Relaxed surfaces of RhFe2BO6 (Pm)

Miller indices refer to the conventional cell with roughly a = 8.7 Å, b = 3.0 Å, c = 8.7 Å, beta = 120.0°. A slab's termination, or an adsorbate's site, needn't be the most stable one. Unless it was free, the lattice is the bulk crystal's, which may come from another functional.

A (010) slab (12 B, 24 Fe, 72 O and 12 Rh atoms), relaxed in r2SCAN+U with the first 40 atoms held:
120
Lattice="8.8831 0 0 0.0735 15.2618 0 0 0 22.1487" pbc="T T F"
Fe 7.246 2.45 9.027
Fe 2.841 10.08 9.027
Fe 2.956 0.163 9.066
O 6.594 0.683 9.061
O 1.789 1.655 9.056
O 1.068 4.24 9.08
O 7.582 4.608 9.058
Rh 3.049 4.894 9.07
B 8.862 5.087 9.065
O 4.969 5.353 9.075
O 0.224 6.47 9.055
Fe 7.435 7.794 9.066
O 2.189 8.314 9.061
O 6.268 9.286 9.056
O 5.547 11.87 9.08
O 3.177 12.238 9.058
Rh 7.528 12.525 9.07
B 4.457 12.718 9.065
O 0.565 12.983 9.075
O 4.702 14.1 9.055
O 4.208 1.218 10.612
O 8.336 2.367 10.613
Fe 1.316 2.627 10.572
B 4.451 2.578 10.62
O 5.727 3.083 10.624
O 3.333 3.429 10.622
Fe 6.007 5.19 10.634
O 2.836 6.122 10.616
O 6.81 6.929 10.594
Rh 1.353 7.403 10.61
O 8.686 8.849 10.612
O 3.931 9.998 10.613
B 8.929 10.209 10.62
Fe 5.795 10.258 10.572
O 1.323 10.714 10.624
O 7.811 11.06 10.622
Fe 1.602 12.821 10.634
O 7.315 13.753 10.616
O 2.405 14.56 10.594
Rh 5.832 15.034 10.61
O 1.988 1.541 5.858
O 4.912 5.307 5.869
O 6.464 9.17 5.858
O 0.508 12.935 5.867
O 6.516 0.861 5.982
O 7.615 4.439 5.981
B 8.852 5.053 6.02
O 0.086 6.447 5.954
O 2.11 8.491 5.981
O 3.21 12.07 5.979
B 4.447 12.683 6.02
O 4.566 14.077 5.953
Fe 3.062 0.155 6.145
Rh 3.08 5.054 6.081
Fe 7.539 7.786 6.146
Rh 7.558 12.688 6.08
Fe 7.195 2.505 6.177
O 1.121 4.315 6.178
Fe 2.792 10.134 6.175
O 5.598 11.945 6.18
Fe 1.4 2.557 7.294
Fe 5.878 10.189 7.295
Fe 5.959 5.184 7.414
Fe 1.554 12.814 7.414
O 4.235 1.196 7.504
B 4.457 2.564 7.514
O 5.734 3.076 7.54
O 3.352 3.382 7.532
O 6.731 6.904 7.53
Rh 1.345 7.439 7.478
O 8.713 8.827 7.501
B 0.053 10.195 7.511
O 1.329 10.707 7.538
O 7.83 11.013 7.527
O 2.327 14.535 7.528
Rh 5.824 15.071 7.479
O 8.419 2.264 7.57
O 2.774 6.142 7.587
O 4.014 9.896 7.571
O 7.256 13.776 7.589
O 6.68 0.703 12.06
O 1.765 1.573 12.123
O 4.907 5.45 12.138
O 0.164 6.451 12.102
O 2.275 8.333 12.06
O 6.244 9.205 12.124
O 0.502 13.082 12.137
O 4.643 14.082 12.101
O 1.061 4.256 12.158
O 7.574 4.563 12.181
Rh 3.02 4.917 12.205
B 8.843 5.095 12.159
O 5.54 11.886 12.156
O 3.17 12.195 12.178
Rh 7.499 12.548 12.205
B 4.439 12.727 12.157
Fe 2.926 0.088 12.344
Fe 7.349 2.457 12.277
Fe 7.403 7.719 12.344
Fe 2.942 10.088 12.276
Fe 1.383 2.715 13.501
Fe 6.086 5.096 13.514
Fe 5.859 10.347 13.502
Fe 1.683 12.727 13.51
O 4.304 1.219 13.576
Rh 1.5 7.498 13.609
O 8.783 8.85 13.575
Rh 5.979 15.129 13.609
B 4.414 2.588 13.67
O 5.656 3.197 13.66
O 3.248 3.362 13.732
O 2.727 6.128 13.665
B 8.891 10.218 13.669
O 1.249 10.83 13.657
O 7.724 10.991 13.733
O 7.205 13.759 13.667
O 8.516 2.465 13.791
O 6.803 6.704 13.781
O 4.108 10.097 13.79
O 2.4 14.334 13.78

A (010) slab (12 B, 24 Fe, 72 O and 12 Rh atoms), relaxed in r2SCAN+U with the first 40 atoms held:
120
Lattice="8.8831 0 0 0.0735 15.2618 0 0 0 22.1487" pbc="T T F"
O 8.516 2.465 5.858
O 3.248 3.362 5.917
O 6.803 6.704 5.867
O 4.108 10.097 5.858
O 7.724 10.991 5.916
O 2.4 14.334 5.869
B 4.414 2.588 5.979
O 5.656 3.197 5.989
O 2.727 6.128 5.983
Rh 1.5 7.498 6.04
B 8.891 10.218 5.979
O 1.249 10.83 5.992
O 7.205 13.759 5.982
Rh 5.979 15.129 6.04
O 4.304 1.219 6.072
Fe 1.383 2.715 6.148
Fe 6.086 5.096 6.135
O 8.783 8.85 6.073
Fe 5.859 10.347 6.147
Fe 1.683 12.727 6.138
Fe 2.926 0.088 7.305
Fe 7.403 7.719 7.305
Fe 7.349 2.457 7.372
Rh 3.02 4.917 7.444
Fe 2.942 10.088 7.373
Rh 7.499 12.548 7.444
O 1.765 1.573 7.525
O 1.061 4.256 7.491
O 7.574 4.563 7.467
B 8.843 5.095 7.49
O 4.907 5.45 7.511
O 0.164 6.451 7.547
O 6.244 9.205 7.525
O 5.54 11.886 7.493
O 3.17 12.195 7.471
B 4.439 12.727 7.492
O 0.502 13.082 7.512
O 4.643 14.082 7.547
O 6.68 0.703 7.589
O 2.275 8.333 7.589
O 8.374 2.323 8.951
O 3.334 3.43 9.032
O 2.828 6.129 9.026
O 6.763 6.914 8.974
O 3.969 9.953 8.951
O 7.813 11.061 9.032
O 7.307 13.76 9.026
O 2.359 14.545 8.975
B 4.462 2.576 9.087
O 5.724 3.109 9.082
Fe 5.932 5.207 9.13
Rh 1.338 7.424 9.083
B 0.057 10.207 9.087
O 1.319 10.74 9.082
Fe 1.527 12.838 9.131
Rh 5.816 15.055 9.083
O 4.218 1.225 9.154
Fe 1.352 2.576 9.153
O 8.696 8.856 9.154
Fe 5.83 10.208 9.153
O 1.054 4.282 10.367
O 5.533 11.913 10.367
Fe 2.886 0.137 10.481
Fe 7.288 2.488 10.478
O 7.575 4.598 10.484
Rh 3.009 4.889 10.539
B 8.846 5.097 10.497
Fe 7.364 7.768 10.48
Fe 2.883 10.119 10.479
O 3.171 12.229 10.485
Rh 7.488 12.52 10.539
B 4.441 12.728 10.498
O 6.555 0.728 10.624
O 0.185 6.496 10.613
O 2.15 8.359 10.623
O 4.663 14.127 10.614
O 1.81 1.669 10.697
O 4.933 5.342 10.702
O 6.289 9.3 10.697
O 0.528 12.972 10.703
O 8.403 2.332 11.999
O 2.708 6.14 12.03
O 3.999 9.962 11.999
O 7.187 13.771 12.031
O 6.722 6.894 12.075
O 2.318 14.525 12.076
O 4.213 1.23 12.229
B 4.417 2.595 12.198
O 5.683 3.12 12.18
O 3.297 3.407 12.16
Rh 1.309 7.463 12.185
O 8.691 8.86 12.228
B 8.895 10.226 12.198
O 1.279 10.751 12.18
O 7.776 11.038 12.16
Rh 5.788 15.094 12.185
Fe 1.374 2.545 12.435
Fe 5.912 5.2 12.364
Fe 5.852 10.176 12.435
Fe 1.508 12.831 12.365
Fe 7.174 2.495 13.399
O 1.07 4.329 13.428
Fe 2.769 10.125 13.4
O 5.548 11.96 13.428
Fe 3.024 0.158 13.469
Fe 7.502 7.789 13.469
O 7.566 4.458 13.637
Rh 3.025 5.095 13.564
B 8.804 5.071 13.604
O 3.161 12.089 13.637
B 4.4 12.702 13.604
Rh 7.504 12.726 13.564
O 6.55 0.839 13.664
O 0.048 6.457 13.701
O 2.145 8.47 13.664
O 4.527 14.088 13.701
O 1.909 1.499 13.843
O 6.387 9.13 13.843
O 4.839 5.388 13.867
O 0.434 13.018 13.868

A (010) slab with OH added as an adsorbate (12 B, 24 Fe, 1 H, 73 O and 12 Rh atoms, net moment 3 μB), relaxed in r2SCAN+U with the first 40 atoms held:
122
Lattice="8.8831 0 0 0.0735 15.2618 0 0 0 22.1487" pbc="T T F"
O 1.988 1.541 5.858
O 4.912 5.307 5.869
O 6.464 9.17 5.858
O 0.508 12.935 5.867
O 6.516 0.861 5.982
O 7.615 4.439 5.981
B 8.852 5.053 6.02
O 0.086 6.447 5.954
O 2.11 8.491 5.981
O 3.21 12.07 5.979
B 4.447 12.683 6.02
O 4.566 14.077 5.953
Fe 3.062 0.155 6.145
Rh 3.08 5.054 6.081
Fe 7.539 7.786 6.146
Rh 7.558 12.688 6.08
Fe 7.195 2.505 6.177
O 1.121 4.315 6.178
Fe 2.792 10.134 6.175
O 5.598 11.945 6.18
Fe 1.4 2.557 7.294
Fe 5.878 10.189 7.295
Fe 5.959 5.184 7.414
Fe 1.554 12.814 7.414
O 4.235 1.196 7.504
B 4.457 2.564 7.514
O 5.734 3.076 7.54
O 3.352 3.382 7.532
O 6.731 6.904 7.53
Rh 1.345 7.439 7.478
O 8.713 8.827 7.501
B 0.053 10.195 7.511
O 1.329 10.707 7.538
O 7.83 11.013 7.527
O 2.327 14.535 7.528
Rh 5.824 15.071 7.479
O 8.419 2.264 7.57
O 2.774 6.142 7.587
O 4.014 9.896 7.571
O 7.256 13.776 7.589
O 6.612 0.68 9.035
O 1.791 1.626 8.983
O 4.941 5.396 8.992
O 0.227 6.468 9.043
O 2.194 8.32 9.038
O 6.264 9.248 8.987
O 0.533 12.982 8.997
O 4.688 14.089 9.024
O 7.609 4.579 9.111
Rh 3.036 4.89 9.103
B 8.883 5.075 9.123
Fe 2.914 10.075 9.119
O 3.182 12.208 9.101
Rh 7.504 12.508 9.101
B 4.461 12.699 9.111
Fe 2.92 0.129 9.162
Fe 7.329 2.441 9.152
O 1.084 4.243 9.235
Fe 7.395 7.747 9.173
O 5.544 11.866 9.23
O 4.248 1.225 10.443
Fe 1.356 2.552 10.51
B 4.491 2.574 10.512
O 5.746 3.11 10.491
Fe 6.007 5.17 10.495
O 8.729 8.852 10.451
Fe 5.802 10.165 10.512
Fe 1.594 12.828 10.508
O 3.351 3.42 10.592
O 2.836 6.118 10.632
Rh 1.359 7.43 10.579
B 0.074 10.193 10.563
O 1.353 10.716 10.624
O 7.823 11.04 10.602
O 7.3 13.739 10.619
Rh 5.823 15.042 10.551
O 8.373 2.352 10.747
O 6.87 6.86 10.705
O 3.922 9.979 10.731
O 2.42 14.528 10.69
O 6.661 0.716 12.025
O 1.847 1.556 12.1
O 4.95 5.385 12.056
O 2.295 8.365 12.072
O 6.271 9.149 12.076
O 0.517 13.049 12.051
O 4.639 14.048 12.089
O 1.111 4.235 12.196
Rh 3.056 4.881 12.181
B 8.905 5.084 12.229
O 0.234 6.452 12.174
Fe 2.762 10.171 12.208
O 5.557 11.865 12.193
O 3.181 12.145 12.181
Rh 7.51 12.516 12.188
B 4.45 12.686 12.164
O 7.649 4.538 12.282
Fe 2.935 0.034 12.44
Fe 7.423 2.415 12.425
Fe 7.399 7.659 12.453
Fe 5.787 10.285 13.435
Fe 1.464 2.702 13.484
Fe 6.092 5.057 13.466
O 8.765 8.8 13.497
O 1.236 10.776 13.52
Fe 1.658 12.686 13.451
O 4.333 1.165 13.557
B 4.471 2.532 13.632
O 5.724 3.124 13.607
Rh 1.545 7.473 13.613
B 8.868 10.165 13.587
O 7.267 13.744 13.631
Rh 6.019 15.088 13.571
O 3.33 3.327 13.704
O 2.635 5.993 13.673
O 4.026 10.055 13.66
O 7.71 10.939 13.679
O 2.375 14.273 13.829
O 8.622 2.371 13.875
O 6.74 6.671 13.851
H 3.094 9.005 14.621
O 2.352 8.459 14.98

A (010) slab with OH added as an adsorbate (12 B, 24 Fe, 1 H, 73 O and 12 Rh atoms, net moment 1 μB), relaxed in r2SCAN+U with the first 40 atoms held:
122
Lattice="8.8831 0 0 0.0735 15.2618 0 0 0 22.1487" pbc="T T F"
O 1.988 1.541 5.858
O 4.912 5.307 5.869
O 6.464 9.17 5.858
O 0.508 12.935 5.867
O 6.516 0.861 5.982
O 7.615 4.439 5.981
B 8.852 5.053 6.02
O 0.086 6.447 5.954
O 2.11 8.491 5.981
O 3.21 12.07 5.979
B 4.447 12.683 6.02
O 4.566 14.077 5.953
Fe 3.062 0.155 6.145
Rh 3.08 5.054 6.081
Fe 7.539 7.786 6.146
Rh 7.558 12.688 6.08
Fe 7.195 2.505 6.177
O 1.121 4.315 6.178
Fe 2.792 10.134 6.175
O 5.598 11.945 6.18
Fe 1.4 2.557 7.294
Fe 5.878 10.189 7.295
Fe 5.959 5.184 7.414
Fe 1.554 12.814 7.414
O 4.235 1.196 7.504
B 4.457 2.564 7.514
O 5.734 3.076 7.54
O 3.352 3.382 7.532
O 6.731 6.904 7.53
Rh 1.345 7.439 7.478
O 8.713 8.827 7.501
B 0.053 10.195 7.511
O 1.329 10.707 7.538
O 7.83 11.013 7.527
O 2.327 14.535 7.528
Rh 5.824 15.071 7.479
O 8.419 2.264 7.57
O 2.774 6.142 7.587
O 4.014 9.896 7.571
O 7.256 13.776 7.589
O 6.612 0.68 9.034
O 1.794 1.62 8.982
O 4.94 5.396 8.992
O 0.223 6.461 9.032
O 2.2 8.306 9.044
O 6.268 9.243 8.984
O 0.529 13.021 8.984
O 4.696 14.087 9.027
O 7.606 4.576 9.112
Rh 3.036 4.885 9.102
B 8.882 5.07 9.119
Fe 2.914 10.066 9.148
O 3.197 12.202 9.115
Rh 7.51 12.512 9.103
B 4.472 12.698 9.123
Fe 2.92 0.119 9.165
Fe 7.328 2.438 9.151
O 1.083 4.239 9.234
Fe 7.4 7.745 9.172
O 5.555 11.867 9.25
O 4.251 1.223 10.447
Fe 1.357 2.545 10.506
B 4.492 2.572 10.515
O 5.745 3.111 10.492
Fe 6.007 5.171 10.492
O 8.723 8.849 10.451
B 0.076 10.2 10.519
Fe 5.824 10.17 10.503
O 1.331 10.737 10.489
Fe 1.6 12.802 10.482
O 3.351 3.419 10.595
O 2.828 6.106 10.633
Rh 1.347 7.408 10.572
O 7.816 11.044 10.602
O 7.307 13.741 10.624
Rh 5.828 15.042 10.554
O 8.375 2.353 10.746
O 6.869 6.863 10.709
O 2.442 14.504 10.693
O 3.954 9.967 10.752
O 6.668 0.721 12.022
O 0.544 13.032 12.034
O 1.852 1.55 12.092
O 4.947 5.382 12.055
O 2.236 8.327 12.082
O 6.314 9.182 12.09
O 4.668 14.066 12.105
O 1.113 4.225 12.207
Rh 3.056 4.871 12.186
B 8.906 5.072 12.231
O 0.236 6.441 12.172
Rh 7.538 12.525 12.195
B 4.48 12.706 12.218
O 7.65 4.53 12.282
O 5.587 11.881 12.251
O 3.227 12.152 12.274
Fe 2.945 0.031 12.433
Fe 7.427 2.415 12.426
Fe 7.421 7.671 12.445
Fe 2.989 10.061 12.416
Fe 1.469 2.681 13.487
Fe 6.096 5.063 13.461
O 8.791 8.807 13.525
Fe 5.944 10.319 13.478
Fe 1.671 12.705 13.452
O 4.351 1.164 13.563
B 4.479 2.531 13.638
O 5.728 3.132 13.612
Rh 1.528 7.428 13.628
B 0.058 10.169 13.617
O 1.299 10.78 13.558
O 7.309 13.764 13.633
Rh 6.047 15.099 13.58
O 3.332 3.318 13.707
O 2.656 5.975 13.684
O 7.796 10.969 13.714
O 6.75 6.678 13.835
O 2.361 14.305 13.832
O 8.626 2.36 13.876
O 4.211 9.984 13.87
H 3.169 8.811 14.796
O 2.311 8.401 15.031

A (010) slab with O added as an adsorbate (12 B, 24 Fe, 73 O and 12 Rh atoms), relaxed in r2SCAN+U with the first 40 atoms held:
121
Lattice="8.8831 0 0 0.0735 15.2618 0 0 0 22.1487" pbc="T T F"
O 1.988 1.541 5.858
O 4.912 5.307 5.869
O 6.464 9.17 5.858
O 0.508 12.935 5.867
O 6.516 0.861 5.982
O 7.615 4.439 5.981
B 8.852 5.053 6.02
O 0.086 6.447 5.954
O 2.11 8.491 5.981
O 3.21 12.07 5.979
B 4.447 12.683 6.02
O 4.566 14.077 5.953
Fe 3.062 0.155 6.145
Rh 3.08 5.054 6.081
Fe 7.539 7.786 6.146
Rh 7.558 12.688 6.08
Fe 7.195 2.505 6.177
O 1.121 4.315 6.178
Fe 2.792 10.134 6.175
O 5.598 11.945 6.18
Fe 1.4 2.557 7.294
Fe 5.878 10.189 7.295
Fe 5.959 5.184 7.414
Fe 1.554 12.814 7.414
O 4.235 1.196 7.504
B 4.457 2.564 7.514
O 5.734 3.076 7.54
O 3.352 3.382 7.532
O 6.731 6.904 7.53
Rh 1.345 7.439 7.478
O 8.713 8.827 7.501
B 0.053 10.195 7.511
O 1.329 10.707 7.538
O 7.83 11.013 7.527
O 2.327 14.535 7.528
Rh 5.824 15.071 7.479
O 8.419 2.264 7.57
O 2.774 6.142 7.587
O 4.014 9.896 7.571
O 7.256 13.776 7.589
O 6.589 0.691 9.033
O 1.78 1.622 9
O 4.918 5.376 8.982
O 0.211 6.466 9.036
O 2.208 8.309 9.039
O 6.276 9.259 8.985
O 0.543 13.038 8.992
O 4.697 14.086 9.013
Fe 7.319 2.458 9.099
O 7.579 4.59 9.108
Rh 3.01 4.88 9.112
B 8.863 5.075 9.131
O 3.208 12.196 9.103
Rh 7.523 12.522 9.102
B 4.48 12.698 9.114
Fe 2.911 0.122 9.176
Fe 7.407 7.761 9.163
Fe 2.931 10.064 9.161
O 5.57 11.874 9.245
O 1.059 4.242 9.26
O 4.244 1.232 10.444
Fe 5.961 5.232 10.496
O 8.731 8.869 10.452
B 0.095 10.217 10.52
Fe 5.847 10.192 10.507
O 1.351 10.75 10.489
Fe 1.636 12.808 10.475
Rh 5.814 15.041 10.548
Fe 1.345 2.529 10.557
B 4.455 2.578 10.558
O 5.722 3.126 10.59
O 3.313 3.413 10.622
O 2.793 6.091 10.647
Rh 1.348 7.416 10.565
O 7.839 11.068 10.607
O 7.318 13.755 10.619
O 8.338 2.417 10.697
O 6.841 6.9 10.699
O 2.542 14.467 10.719
O 3.983 10.007 10.761
O 6.67 0.75 11.928
O 4.891 5.436 12.031
O 2.276 8.361 12.031
O 0.593 13.032 12.034
O 1.776 1.467 12.083
O 0.194 6.434 12.123
O 6.355 9.211 12.092
Fe 7.163 2.579 12.183
Rh 3.005 4.864 12.239
Rh 7.584 12.539 12.186
O 7.6 4.563 12.335
B 8.883 5.071 12.273
O 5.644 11.901 12.261
O 3.304 12.193 12.339
B 4.555 12.748 12.307
O 4.78 14.119 12.286
O 1.057 4.208 12.361
Fe 7.45 7.692 12.435
Fe 3.048 10.056 12.447
Fe 2.986 0.06 12.479
O 4.399 1.214 13.53
Fe 6.004 5.161 13.467
Fe 5.981 10.328 13.495
Fe 1.724 12.729 13.461
Fe 1.315 2.453 13.593
B 4.409 2.591 13.625
O 5.632 3.25 13.576
Rh 1.572 7.478 13.59
O 8.846 8.829 13.568
B 0.104 10.195 13.641
O 1.355 10.79 13.614
O 7.315 13.732 13.645
Rh 6.237 15.221 13.572
O 3.229 3.308 13.692
O 2.805 6.118 13.664
O 7.844 10.992 13.711
O 8.189 1.998 13.762
O 6.737 6.745 13.836
O 4.257 9.993 13.89
O 2.351 14.345 13.873
O 7.359 1.135 14.552

A (010) slab with O added as an adsorbate (12 B, 24 Fe, 73 O and 12 Rh atoms, net moment 1.6 μB), relaxed in r2SCAN+U with the first 40 atoms held:
121
Lattice="8.8831 0 0 0.0735 15.2618 0 0 0 22.1487" pbc="T T F"
O 1.988 1.541 5.858
O 4.912 5.307 5.869
O 6.464 9.17 5.858
O 0.508 12.935 5.867
O 6.516 0.861 5.982
O 7.615 4.439 5.981
B 8.852 5.053 6.02
O 0.086 6.447 5.954
O 2.11 8.491 5.981
O 3.21 12.07 5.979
B 4.447 12.683 6.02
O 4.566 14.077 5.953
Fe 3.062 0.155 6.145
Rh 3.08 5.054 6.081
Fe 7.539 7.786 6.146
Rh 7.558 12.688 6.08
Fe 7.195 2.505 6.177
O 1.121 4.315 6.178
Fe 2.792 10.134 6.175
O 5.598 11.945 6.18
Fe 1.4 2.557 7.294
Fe 5.878 10.189 7.295
Fe 5.959 5.184 7.414
Fe 1.554 12.814 7.414
O 4.235 1.196 7.504
B 4.457 2.564 7.514
O 5.734 3.076 7.54
O 3.352 3.382 7.532
O 6.731 6.904 7.53
Rh 1.345 7.439 7.478
O 8.713 8.827 7.501
B 0.053 10.195 7.511
O 1.329 10.707 7.538
O 7.83 11.013 7.527
O 2.327 14.535 7.528
Rh 5.824 15.071 7.479
O 8.419 2.264 7.57
O 2.774 6.142 7.587
O 4.014 9.896 7.571
O 7.256 13.776 7.589
O 6.627 0.677 9.026
O 1.788 1.612 8.978
O 4.933 5.388 8.989
O 0.212 6.459 9.025
O 2.211 8.292 9.039
O 6.261 9.266 9.006
O 0.543 13.003 9.002
O 4.711 14.086 9.024
O 7.601 4.575 9.107
Rh 3.033 4.875 9.104
B 8.875 5.072 9.115
O 3.216 12.198 9.114
Rh 7.521 12.496 9.089
B 4.491 12.692 9.118
Fe 2.91 0.112 9.17
Fe 7.325 2.451 9.155
O 1.075 4.236 9.234
Fe 7.366 7.754 9.183
Fe 2.936 10.05 9.161
O 5.573 11.853 9.19
O 4.267 1.203 10.415
O 8.73 8.826 10.437
O 1.346 10.705 10.45
Fe 1.332 2.546 10.496
B 4.486 2.56 10.495
O 5.733 3.104 10.454
Fe 6 5.159 10.498
B 0.094 10.173 10.492
Fe 1.661 12.751 10.493
Rh 5.838 15.043 10.544
O 3.338 3.394 10.588
O 2.792 6.072 10.638
Rh 1.346 7.401 10.559
Fe 5.815 10.195 10.556
O 7.834 11.02 10.571
O 7.2 13.648 10.618
O 8.351 2.33 10.748
O 6.817 6.868 10.707
O 2.444 14.481 10.69
O 3.954 9.974 10.761
O 2.251 8.352 12.029
O 0.585 12.904 12.023
O 4.714 14.146 12.031
O 6.577 0.73 12.118
O 1.802 1.556 12.063
O 4.943 5.335 12.055
O 0.164 6.417 12.101
O 6.34 9.183 12.124
Rh 3.047 4.858 12.205
B 8.866 5.054 12.219
O 5.61 11.825 12.211
Rh 7.57 12.445 12.16
O 1.093 4.232 12.255
O 7.615 4.489 12.27
Fe 2.849 0.018 12.443
Fe 7.4 2.367 12.449
O 3.254 12.154 12.408
Fe 7.385 7.638 12.468
Fe 3.031 10.072 12.463
B 4.545 12.723 12.752
O 4.249 1.083 13.537
Fe 1.435 2.651 13.491
Fe 6.073 4.994 13.471
Fe 5.927 10.345 13.515
Fe 1.714 12.682 13.5
O 7.3 13.735 13.49
Rh 5.813 14.776 13.498
B 4.436 2.448 13.618
O 5.686 3.051 13.605
O 2.806 6.104 13.639
Rh 1.559 7.455 13.574
O 8.809 8.778 13.575
B 0.081 10.145 13.635
O 1.328 10.728 13.644
O 3.306 3.278 13.694
O 7.828 10.963 13.666
O 6.746 6.606 13.845
O 2.106 14.392 13.796
O 8.599 2.349 13.904
O 4.223 9.888 13.886
O 4.749 13.169 14.093

A (010) slab with O2H added as an adsorbate (12 B, 24 Fe, 1 H, 74 O and 12 Rh atoms, net moment 3 μB), relaxed in r2SCAN+U with the first 40 atoms held:
123
Lattice="8.8831 0 0 0.0735 15.2618 0 0 0 22.1487" pbc="T T F"
O 1.988 1.541 5.858
O 4.912 5.307 5.869
O 6.464 9.17 5.858
O 0.508 12.935 5.867
O 6.516 0.861 5.982
O 7.615 4.439 5.981
B 8.852 5.053 6.02
O 0.086 6.447 5.954
O 2.11 8.491 5.981
O 3.21 12.07 5.979
B 4.447 12.683 6.02
O 4.566 14.077 5.953
Fe 3.062 0.155 6.145
Rh 3.08 5.054 6.081
Fe 7.539 7.786 6.146
Rh 7.558 12.688 6.08
Fe 7.195 2.505 6.177
O 1.121 4.315 6.178
Fe 2.792 10.134 6.175
O 5.598 11.945 6.18
Fe 1.4 2.557 7.294
Fe 5.878 10.189 7.295
Fe 5.959 5.184 7.414
Fe 1.554 12.814 7.414
O 4.235 1.196 7.504
B 4.457 2.564 7.514
O 5.734 3.076 7.54
O 3.352 3.382 7.532
O 6.731 6.904 7.53
Rh 1.345 7.439 7.478
O 8.713 8.827 7.501
B 0.053 10.195 7.511
O 1.329 10.707 7.538
O 7.83 11.013 7.527
O 2.327 14.535 7.528
Rh 5.824 15.071 7.479
O 8.419 2.264 7.57
O 2.774 6.142 7.587
O 4.014 9.896 7.571
O 7.256 13.776 7.589
O 6.611 0.681 9.037
O 1.793 1.626 8.984
O 4.939 5.399 8.988
O 0.224 6.464 9.033
O 2.198 8.32 9.028
O 6.263 9.254 8.99
O 0.534 12.988 8.997
O 4.688 14.091 9.027
O 7.609 4.575 9.112
Rh 3.036 4.891 9.109
B 8.883 5.074 9.127
Fe 2.916 10.078 9.122
O 3.185 12.209 9.105
Rh 7.506 12.509 9.103
B 4.464 12.699 9.114
Fe 2.92 0.124 9.164
Fe 7.33 2.438 9.154
Fe 7.394 7.754 9.172
O 5.546 11.868 9.233
O 1.084 4.245 9.255
O 4.244 1.23 10.446
O 8.73 8.856 10.44
Fe 1.363 2.549 10.509
B 4.487 2.578 10.523
O 5.744 3.112 10.491
Fe 6.014 5.172 10.479
Fe 5.806 10.171 10.521
Fe 1.592 12.822 10.513
O 3.349 3.431 10.618
O 2.84 6.131 10.629
Rh 1.356 7.432 10.561
B 0.076 10.198 10.554
O 1.353 10.72 10.604
O 7.824 11.043 10.604
O 7.299 13.738 10.624
Rh 5.821 15.042 10.554
O 6.877 6.857 10.702
O 3.926 9.949 10.731
O 2.419 14.525 10.693
O 8.38 2.358 10.753
O 6.659 0.718 12.029
O 4.964 5.385 12.041
O 1.849 1.555 12.101
O 2.235 8.377 12.065
O 6.283 9.146 12.076
O 0.52 13.032 12.061
O 4.639 14.043 12.092
Rh 3.067 4.918 12.2
B 0.032 5.096 12.245
O 0.236 6.464 12.165
Fe 2.794 10.139 12.225
O 5.557 11.857 12.19
O 3.182 12.133 12.185
Rh 7.508 12.512 12.194
B 4.451 12.678 12.165
O 1.131 4.262 12.252
O 7.664 4.539 12.292
Fe 2.932 0.024 12.443
Fe 7.426 2.41 12.427
Fe 7.397 7.662 12.456
Fe 1.468 2.69 13.487
Fe 6.101 5.058 13.455
O 8.76 8.798 13.536
Fe 5.777 10.264 13.453
Fe 1.667 12.666 13.458
O 4.326 1.174 13.56
B 4.466 2.54 13.641
O 5.721 3.13 13.611
Rh 1.51 7.477 13.608
B 8.865 10.168 13.618
O 1.234 10.767 13.57
O 7.258 13.741 13.632
Rh 6.01 15.086 13.571
O 3.327 3.343 13.729
O 2.778 6.099 13.658
O 4.033 10.034 13.651
O 7.705 10.94 13.686
O 2.375 14.264 13.831
O 8.625 2.366 13.882
O 6.737 6.669 13.854
O 2.256 8.261 15.207
O 1.418 7.253 15.797
H 2.055 6.53 15.941
